Relaxed structures from a DFT study of an O vacancy near the interface of amorphous Al2O3 on amorphous InGaZnO4

They can include metastable forms and reference structures, such as a clean host or a free molecule. Learned potentials proposed many of the starting structures, and made any amorphous part.

A periodic cell (Al52Ga20In20O157Zn20, charge +1, net moment 1 μB), relaxed in HSE06:
269
Lattice="11 0 0 0 11 0 0 0 25.6374" pbc="T T T"
O 0.269 9.91 0.245
Ga 8.303 3.765 0.296
O 7.602 9.473 0.255
Zn 6.924 0.265 0.479
In 2.608 3.958 0.517
Zn 3.593 0.579 0.591
O 5.691 7.253 0.721
Ga 5.704 5.341 1.085
O 8.976 5.341 1.064
In 10.953 6.123 1.115
In 3.553 7.524 1.101
O 1.386 7.71 1.137
In 9.427 9.061 1.108
O 5.901 3.271 1.184
O 3.851 5.422 1.333
O 3.4 9.788 1.459
O 3.092 2.194 1.629
O 9.078 2.682 1.594
Zn 10.993 2.867 1.623
O 0.451 0.944 1.732
Zn 1.528 9.665 1.792
O 5.76 0.371 2.057
O 0.911 4.471 2.207
Ga 5.918 2.107 2.548
O 9.758 7.48 2.557
O 8.949 10.445 2.66
O 6.389 5.627 2.894
Zn 8.473 5.772 2.921
Ga 10.501 0.274 3.135
O 4.251 7.856 3.241
In 4.597 9.994 3.157
Ga 2.954 1.926 3.424
Zn 8.888 2.813 3.515
O 0.575 9.69 3.526
O 7.213 1.934 3.841
O 1.264 6.716 3.822
O 4.687 2.593 3.876
Zn 5.072 4.637 4.014
Ga 1.421 4.813 3.958
Ga 10.888 7.927 3.955
O 3.109 0.186 4.08
O 9.243 4.534 4.246
O 6.266 9.458 4.229
In 6.114 7.399 4.284
O 10.122 1.471 4.446
O 1.746 2.886 4.361
In 7.716 10.924 4.411
Zn 3.046 7.048 4.482
O 3.266 5.081 4.564
Zn 1.793 10.125 4.993
O 7.923 6.933 5.12
Ga 5.743 2.309 5.522
Zn 0.116 2.75 5.633
O 6.193 4.125 5.561
O 0.829 4.747 5.812
O 10.735 8.034 5.75
O 8.958 10.132 5.871
In 8.251 4.997 5.963
O 5.024 6.78 6.024
O 6.672 0.847 6.065
In 2.776 3.868 6.299
O 4.142 2.187 6.551
Zn 0.318 6.391 6.654
In 8.785 8.188 6.698
O 1.048 10.596 6.713
In 3.907 8.178 7
In 9.981 0.374 7.149
Zn 2.765 0.813 7.112
O 9.743 2.475 7.14
O 1.478 2.416 7.172
O 4.181 10.252 7.282
Zn 5.622 5.289 7.365
O 9.468 6.204 7.371
O 1.841 7.498 7.577
O 7.452 4.412 7.801
O 7.042 8.732 7.803
Ga 0.914 9.096 7.818
In 6.443 10.761 7.784
O 3.956 4.401 7.924
O 8.394 0.348 8.54
Ga 4.374 2.654 8.521
O 10.199 8.882 8.453
In 8.049 2.538 8.554
O 6.045 1.865 8.653
In 0.242 3.004 8.779
Zn 8.591 5.495 9.013
O 3.33 1.071 9.077
O 4.228 8.243 9.08
O 5.872 6.045 9.246
Ga 3.893 10.13 9.211
O 10.918 0.933 9.275
O 1.978 9.645 9.31
O 9.467 3.795 9.649
Zn 2.233 7.529 9.615
In 6.321 8.071 9.645
O 5.672 10.359 9.842
Zn 1.627 0.433 10.006
O 1.618 3.886 10.011
Ga 9.981 7.943 10.076
O 8.317 7.065 10.195
O 4.46 3.388 10.345
Ga 4.681 5.247 10.373
O 0.452 6.92 10.398
In 9.361 0.226 10.511
Zn 6.02 1.303 10.561
O 7.932 1.753 10.701
O 3.182 6.36 10.795
Ga 2.816 2.998 11.172
O 9.74 9.354 11.287
O 2.076 1.382 11.585
In 1.179 5.325 11.623
In 9.14 3.069 11.725
O 3.391 9.332 11.818
O 5.411 5.897 12.02
Zn 7.5 6.37 11.987
Ga 4.217 7.484 11.986
O 5.902 8.434 11.987
O 5.201 1.201 12.27
O 10.949 3.681 12.305
O 10.094 1.014 12.438
Zn 5.008 10.301 12.377
O 2.804 4.19 12.54
O 8.099 4.655 12.471
Ga 0.882 1.235 12.955
Ga 9.798 8.927 13.098
O 8.29 7.793 13.241
Ga 2.283 9.107 13.305
Zn 4.333 4.848 13.444
O 0.535 8.28 13.419
O 3.244 7.358 13.512
O 0.566 5.623 13.643
Ga 5.959 2.011 13.693
O 7.824 2.198 13.767
Ga 6.676 8.456 13.808
O 1.509 10.752 13.853
O 5.876 3.812 14.013
Al 0.043 4.008 14.104
Al 7.722 4.097 14.098
O 6.248 10.209 14.082
O 0.795 2.394 14.336
O 9.508 10.006 14.557
Al 0.629 6.992 14.654
In 9.293 1.107 14.816
O 9.402 3.842 14.867
O 7.431 5.612 15.065
O 3.081 9.247 15.089
O 5.714 7.629 15.241
O 4.112 5.705 15.334
Al 3.619 7.522 15.325
O 5.33 1.468 15.384
O 10.177 7.275 15.597
Al 1.913 10.458 15.606
O 1.958 6.78 15.743
Al 6.177 10.946 15.69
O 3.049 3.398 15.78
Al 5.8 5.736 15.854
O 0.667 4.262 15.998
Al 9.811 9.018 16.036
Al 1.372 2.518 16.062
Al 2.441 5.051 16.065
Al 8.618 6.526 16.061
O 7.821 0.335 16.231
O 2.216 1.005 16.289
O 8.164 8.292 16.337
Al 4.583 2.785 16.396
O 0.445 9.699 16.354
O 10.482 1.894 16.491
Al 9.772 3.592 16.681
O 5.72 4.137 16.782
O 5.512 9.769 16.803
Al 6.499 8.248 16.946
O 8.915 5.177 17.201
O 8.046 2.845 17.251
O 3.937 7.681 17.281
O 6.646 6.424 17.377
Al 7.256 4.365 17.632
O 2.712 10.19 17.697
Al 7.882 1.185 17.784
O 2.494 5.219 17.835
Al 4.164 9.326 17.844
O 4.271 1.964 17.91
O 1.515 2.605 18.031
Al 2.616 1.075 18.126
Al 0.969 9.613 18.066
Al 2.704 6.889 18.314
O 10.312 3.549 18.49
O 1.356 7.975 18.54
O 10.178 9.127 18.55
O 6.463 0.568 18.636
Al 10.869 1.817 18.636
Al 1.143 4.323 18.652
O 6.725 8.526 18.719
O 0.849 0.233 18.82
O 9.304 0.85 18.763
O 0.116 5.776 18.895
Al 9.45 5.088 19.208
Al 7.197 6.818 19.16
O 7.454 4.788 19.337
O 8.938 6.87 19.32
Al 10.689 7.473 19.268
Al 5.098 1.553 19.456
O 4.534 9.378 19.627
Al 9.471 10.331 19.646
Al 6.362 10.006 19.787
O 3.319 0.926 19.867
O 3.443 6.766 19.923
O 1.881 4.262 20.339
O 0.448 1.949 20.432
O 5.971 2.85 20.433
O 5.939 6.43 20.36
O 7.98 10.194 20.49
Al 0.959 0.227 20.705
Al 4.826 7.8 20.732
Al 6.141 4.665 20.793
O 2.056 9.784 20.844
O 5.554 0.403 20.866
O 9.767 4.746 20.935
Al 3.735 10.514 20.912
Al 2.936 5.512 21.047
O 0.099 7.514 20.995
O 10.429 10.402 21.078
Al 1.296 3.024 21.472
O 6.173 8.832 21.457
O 4.364 4.628 21.645
Al 6.591 1.717 21.798
Al 0.042 5.821 21.799
Al 1.654 8.198 21.768
O 3.599 8.232 22.013
O 1.804 6.302 22.142
Al 7.586 9.647 22.117
O 8.265 2.385 22.23
O 7.189 4.899 22.299
Al 8.875 4.24 22.385
O 0.986 0.505 22.515
O 2.689 2.489 22.507
O 0.426 3.995 22.629
O 3.844 10.946 22.716
Al 4.134 3.418 22.916
Al 10.599 10.264 22.86
O 6.982 0.137 22.977
O 9.045 9.1 22.982
O 5.623 2.489 23.096
O 9.775 5.976 23.079
Al 2.459 0.874 23.283
O 0.755 8.883 23.274
Al 4.136 7.929 23.644
Al 6.587 5.79 23.712
O 5.039 6.478 23.669
Al 5.336 10.839 23.66
Al 8.722 1.762 23.838
Al 9.273 7.494 23.765
O 9.991 0.546 24.171
O 9.322 3.567 24.195
O 7.581 7.19 24.217
Al 0.116 3.916 24.323
O 5.36 9.156 24.25
O 4.067 3.518 24.69
O 2.815 8.039 24.771
O 2.139 0.533 24.938
Al 5.728 2.701 24.986
Al 1.038 8.407 25.006
O 5.187 0.869 25.101
O 7.509 1.988 25.138
O 6.696 4.643 25.099
O 1.022 5.107 25.229
O 10.268 7.672 25.233
Al 6.548 8.243 25.212
O 0.565 2.558 25.341
Al 0.442 0.735 25.487

A periodic cell (Al52Ga20In20O157Zn20), relaxed in HSE06:
269
Lattice="11 0 0 0 11 0 0 0 25.6374" pbc="T T T"
O 0.283 9.917 0.249
Ga 8.308 3.785 0.311
O 7.605 9.488 0.261
Zn 6.922 0.279 0.494
In 2.601 3.949 0.537
Zn 3.599 0.579 0.61
O 5.69 7.238 0.684
Ga 5.704 5.338 1.094
O 8.981 5.352 1.087
In 3.56 7.52 1.106
O 1.394 7.717 1.123
In 9.438 9.089 1.112
O 5.899 3.271 1.171
In 10.964 6.131 1.154
O 3.85 5.415 1.325
O 3.397 9.789 1.454
O 3.098 2.187 1.647
O 9.084 2.682 1.582
Zn 10.996 2.857 1.652
O 0.459 0.939 1.758
Zn 1.531 9.658 1.822
O 5.744 0.377 2.059
O 0.936 4.453 2.205
Ga 5.895 2.12 2.548
O 9.74 7.51 2.537
O 8.989 10.464 2.676
O 6.377 5.624 2.887
Zn 8.457 5.811 2.954
Ga 10.558 0.253 3.204
O 4.263 7.836 3.197
In 4.58 9.988 3.167
Ga 2.953 1.906 3.449
Zn 8.892 2.813 3.508
O 0.614 9.68 3.567
O 1.206 6.719 3.715
O 7.215 1.935 3.808
O 4.68 2.626 3.874
Zn 5.026 4.688 4.026
Ga 1.452 4.854 3.957
Ga 10.854 7.944 3.951
O 3.102 0.176 4.102
O 9.239 4.529 4.244
O 6.255 9.462 4.234
In 6.086 7.395 4.316
O 1.798 2.942 4.376
In 7.703 10.932 4.387
O 10.152 1.502 4.456
Zn 2.912 7.25 4.477
O 3.258 5.226 4.611
O 7.958 6.939 5.033
Zn 1.995 9.813 5.066
Ga 5.745 2.342 5.513
O 6.195 4.149 5.529
Zn 0.135 2.797 5.624
O 10.711 8.012 5.741
O 0.825 4.779 5.804
O 8.962 10.14 5.83
In 8.219 5.011 5.943
O 6.706 0.899 6.056
O 5.175 6.84 6.135
In 2.785 3.927 6.307
O 4.145 2.229 6.54
Zn 0.29 6.393 6.694
In 8.781 8.198 6.668
O 1.054 10.588 6.698
In 3.798 8.247 6.802
In 10.004 0.388 7.088
Zn 2.758 0.831 7.059
O 9.758 2.49 7.133
O 1.489 2.454 7.167
O 4.248 10.321 7.253
Zn 5.616 5.353 7.391
O 9.418 6.211 7.365
O 1.74 7.464 7.638
O 7.427 4.402 7.789
O 7.093 8.773 7.801
Ga 0.904 9.112 7.837
In 6.438 10.777 7.752
O 3.969 4.42 7.948
O 8.412 0.366 8.501
In 8.048 2.532 8.524
Ga 4.371 2.656 8.507
O 10.184 8.899 8.465
O 6.041 1.855 8.657
In 0.236 3.01 8.769
O 4.203 8.229 8.924
Zn 8.544 5.498 9.007
O 3.324 1.091 9.052
Ga 3.892 10.116 9.129
O 10.929 0.952 9.289
O 5.912 6.028 9.309
O 1.998 9.66 9.306
O 9.448 3.797 9.64
Zn 2.264 7.494 9.566
In 6.272 8.075 9.567
O 5.645 10.323 9.85
Zn 1.649 0.448 9.988
O 1.606 3.893 10.014
Ga 9.977 7.936 10.068
O 8.312 7.068 10.195
O 4.46 3.379 10.354
Ga 4.686 5.234 10.397
O 0.454 6.93 10.427
In 9.367 0.215 10.479
Zn 6.014 1.294 10.549
O 7.932 1.729 10.698
O 3.201 6.367 10.791
Ga 2.807 3 11.163
O 9.737 9.354 11.284
O 2.078 1.383 11.589
In 1.165 5.33 11.618
In 9.126 3.071 11.702
O 3.385 9.305 11.835
Zn 7.486 6.371 11.957
Ga 4.21 7.468 12.009
O 5.892 8.414 12.007
O 5.398 5.878 12.057
O 5.207 1.181 12.265
O 10.928 3.687 12.302
Zn 5.019 10.279 12.321
O 10.086 1.01 12.461
O 2.791 4.192 12.535
O 8.077 4.648 12.466
Ga 0.88 1.23 12.951
Ga 9.79 8.914 13.085
O 8.288 7.777 13.248
Ga 2.277 9.1 13.31
O 0.529 8.276 13.431
Zn 4.319 4.831 13.453
O 3.226 7.339 13.531
Ga 5.952 1.992 13.692
O 0.576 5.612 13.653
O 7.813 2.194 13.773
Ga 6.669 8.445 13.804
O 1.504 10.747 13.859
O 5.861 3.792 14.028
Al 0.036 4 14.096
Al 7.711 4.087 14.092
O 6.257 10.2 14.085
O 0.807 2.398 14.33
O 9.505 9.993 14.549
Al 0.633 6.984 14.656
In 9.295 1.095 14.788
O 9.398 3.841 14.865
O 7.424 5.596 15.072
O 3.068 9.235 15.102
O 5.712 7.618 15.249
O 4.104 5.695 15.349
Al 3.61 7.512 15.334
O 5.326 1.454 15.389
O 10.177 7.263 15.596
Al 1.901 10.45 15.609
Al 6.182 10.934 15.688
O 3.046 3.388 15.788
O 1.95 6.771 15.763
Al 5.794 5.727 15.859
O 0.661 4.252 16.012
Al 9.807 9.006 16.018
Al 1.365 2.509 16.061
Al 2.435 5.041 16.074
Al 8.619 6.513 16.054
O 7.827 0.327 16.227
O 2.208 0.996 16.295
O 8.167 8.279 16.342
Al 4.584 2.776 16.397
O 0.433 9.692 16.365
O 10.479 1.886 16.481
Al 9.773 3.585 16.677
O 5.717 4.128 16.792
O 5.513 9.761 16.805
Al 6.499 8.238 16.946
O 8.915 5.172 17.202
O 8.046 2.839 17.251
O 3.935 7.674 17.288
O 6.642 6.414 17.384
Al 7.258 4.36 17.632
O 2.708 10.183 17.706
Al 7.887 1.177 17.778
O 2.494 5.209 17.845
Al 4.162 9.321 17.845
O 4.27 1.954 17.913
O 1.513 2.597 18.037
Al 2.613 1.068 18.131
Al 0.964 9.606 18.077
Al 2.701 6.881 18.318
O 10.309 3.542 18.491
O 1.355 7.967 18.545
O 6.467 0.562 18.634
Al 10.869 1.813 18.643
O 10.184 9.122 18.579
Al 1.139 4.316 18.655
O 6.729 8.52 18.719
O 0.848 0.23 18.827
O 9.305 0.846 18.766
O 0.113 5.77 18.896
Al 9.449 5.08 19.214
Al 7.198 6.812 19.161
O 7.459 4.779 19.339
O 8.937 6.862 19.33
Al 10.689 7.466 19.278
Al 5.102 1.545 19.457
O 4.535 9.37 19.627
Al 9.473 10.332 19.659
Al 6.364 9.998 19.788
O 3.318 0.919 19.872
O 3.443 6.761 19.927
O 1.873 4.261 20.346
O 0.447 1.949 20.438
O 5.979 2.84 20.434
O 5.938 6.421 20.357
O 7.98 10.193 20.495
Al 0.961 0.227 20.713
Al 4.828 7.792 20.736
Al 6.143 4.656 20.797
O 2.052 9.781 20.845
O 5.553 0.394 20.864
O 9.774 4.738 20.941
Al 3.735 10.505 20.918
Al 2.937 5.506 21.05
O 0.104 7.507 21.003
O 10.428 10.411 21.092
Al 1.293 3.022 21.483
O 6.181 8.822 21.451
O 4.364 4.614 21.634
Al 6.595 1.709 21.807
Al 0.047 5.816 21.811
Al 1.656 8.198 21.777
O 3.602 8.243 22.011
O 1.811 6.301 22.148
Al 7.586 9.643 22.122
O 8.27 2.382 22.242
O 7.193 4.898 22.299
Al 8.878 4.242 22.395
O 0.994 0.509 22.519
O 2.691 2.49 22.508
O 0.431 3.997 22.644
O 3.845 10.947 22.718
Al 4.135 3.419 22.922
Al 10.603 10.272 22.875
O 6.973 0.132 22.972
O 9.047 9.104 22.986
O 5.624 2.491 23.096
O 9.772 5.98 23.078
Al 2.464 0.879 23.292
O 0.76 8.888 23.277
O 5.04 6.468 23.619
Al 4.144 7.924 23.642
Al 6.591 5.793 23.713
Al 5.334 10.837 23.668
Al 9.279 7.498 23.774
Al 8.735 1.774 23.855
O 9.998 0.552 24.179
O 9.327 3.574 24.201
O 7.582 7.198 24.211
O 5.37 9.151 24.244
Al 0.12 3.921 24.342
O 4.064 3.516 24.692
O 2.823 8.035 24.763
O 2.148 0.544 24.945
Al 5.73 2.703 24.988
Al 1.046 8.408 25.014
O 5.186 0.871 25.1
O 7.508 1.987 25.137
O 6.705 4.646 25.095
O 1.017 5.117 25.241
O 10.272 7.682 25.234
Al 6.561 8.253 25.217
O 0.571 2.56 25.355
Al 0.457 0.739 25.516
